Relaxed structures: Si0.40625Ge0.59375/Si0.21875Ge0.78125 on Si0.75Ge0.25(001)

Each layer is strained to the substrate's lattice, and an alloy is one quasirandom cell.

A superlattice of the two layers (Ge65Si31), relaxed in r2SCAN:
96
Lattice="7.7584 0 0 0 7.7584 0 0 0 33.8455" pbc="T T T"
Ge 7.757 3.862 0.635
Si 0.021 0.019 0.687
Si 3.879 3.884 0.664
Si 3.858 7.755 0.702
Si 1.939 0.002 2.043
Ge 5.82 0.015 2.07
Ge 1.961 3.879 2.059
Ge 5.796 3.864 2.076
Ge 1.94 1.906 3.466
Si 5.817 1.938 3.475
Ge 5.798 5.82 3.518
Ge 1.961 5.854 3.472
Ge 3.906 1.929 4.881
Ge 7.731 1.932 4.889
Ge 0.016 5.826 4.919
Si 3.864 5.83 4.9
Ge 0.028 3.872 6.34
Ge 3.852 3.903 6.294
Ge 3.882 7.735 6.324
Ge 7.755 0.006 6.369
Si 1.957 0.025 7.73
Si 1.955 3.853 7.733
Ge 5.806 3.91 7.741
Si 5.801 7.73 7.736
Si 1.976 1.937 9.094
Ge 5.785 1.908 9.122
Ge 1.97 5.82 9.098
Si 5.789 5.852 9.128
Ge 0.037 1.91 10.496
Si 3.847 1.934 10.512
Si 3.899 5.826 10.516
Ge 7.736 5.851 10.502
Si 3.884 3.876 11.845
Si 0.027 0 11.918
Si 3.854 0.004 11.863
Ge 7.753 3.881 11.912
Si 1.957 7.748 13.246
Ge 5.804 0.031 13.26
Ge 5.767 3.848 13.309
Ge 1.99 3.893 13.283
Ge 1.957 1.899 14.662
Si 5.8 1.921 14.704
Ge 5.772 5.837 14.709
Ge 1.988 5.863 14.702
Ge 3.893 1.889 16.125
Ge 7.743 1.923 16.076
Ge 0.001 5.834 16.09
Si 3.879 5.865 16.151
Ge 0.004 3.879 17.502
Ge 3.875 3.898 17.496
Si 3.878 7.738 17.564
Ge 0 7.757 17.558
Si 5.797 0 18.92
Ge 1.939 3.9 18.95
Ge 5.819 3.878 18.936
Si 1.96 7.737 18.934
Ge 1.92 1.908 20.343
Si 1.943 5.847 20.323
Ge 5.815 5.853 20.338
Ge 5.839 1.904 20.35
Ge 0.032 5.835 21.742
Si 0.005 1.924 21.757
Ge 3.875 1.928 21.77
Ge 3.846 5.832 21.756
Ge 0.031 0.025 23.189
Ge 3.847 0.003 23.224
Ge 0.005 3.855 23.153
Ge 3.874 3.878 23.189
Si 1.929 0.01 24.62
Ge 5.827 0.006 24.614
Ge 1.933 3.87 24.625
Ge 5.825 3.873 24.619
Ge 5.82 5.825 26.047
Ge 1.937 5.854 26.023
Ge 1.915 1.905 26.053
Ge 5.843 1.932 26.079
Si 0.01 1.924 27.477
Ge 3.869 1.903 27.495
Ge 0.005 5.83 27.472
Ge 3.873 5.855 27.49
Ge 0.005 0.023 28.914
Si 3.873 0.001 28.93
Ge 0.011 3.853 28.864
Ge 3.868 3.877 28.894
Si 5.795 0.009 30.274
Ge 1.93 3.897 30.338
Ge 5.828 3.868 30.308
Si 1.962 7.74 30.302
Ge 1.921 1.9 31.724
Ge 5.838 1.896 31.725
Si 1.944 5.855 31.696
Ge 5.815 5.86 31.686
Si 0.002 1.894 33.131
Ge 3.855 5.833 33.128
Ge 0.024 5.868 33.102
Ge 3.877 1.927 33.158
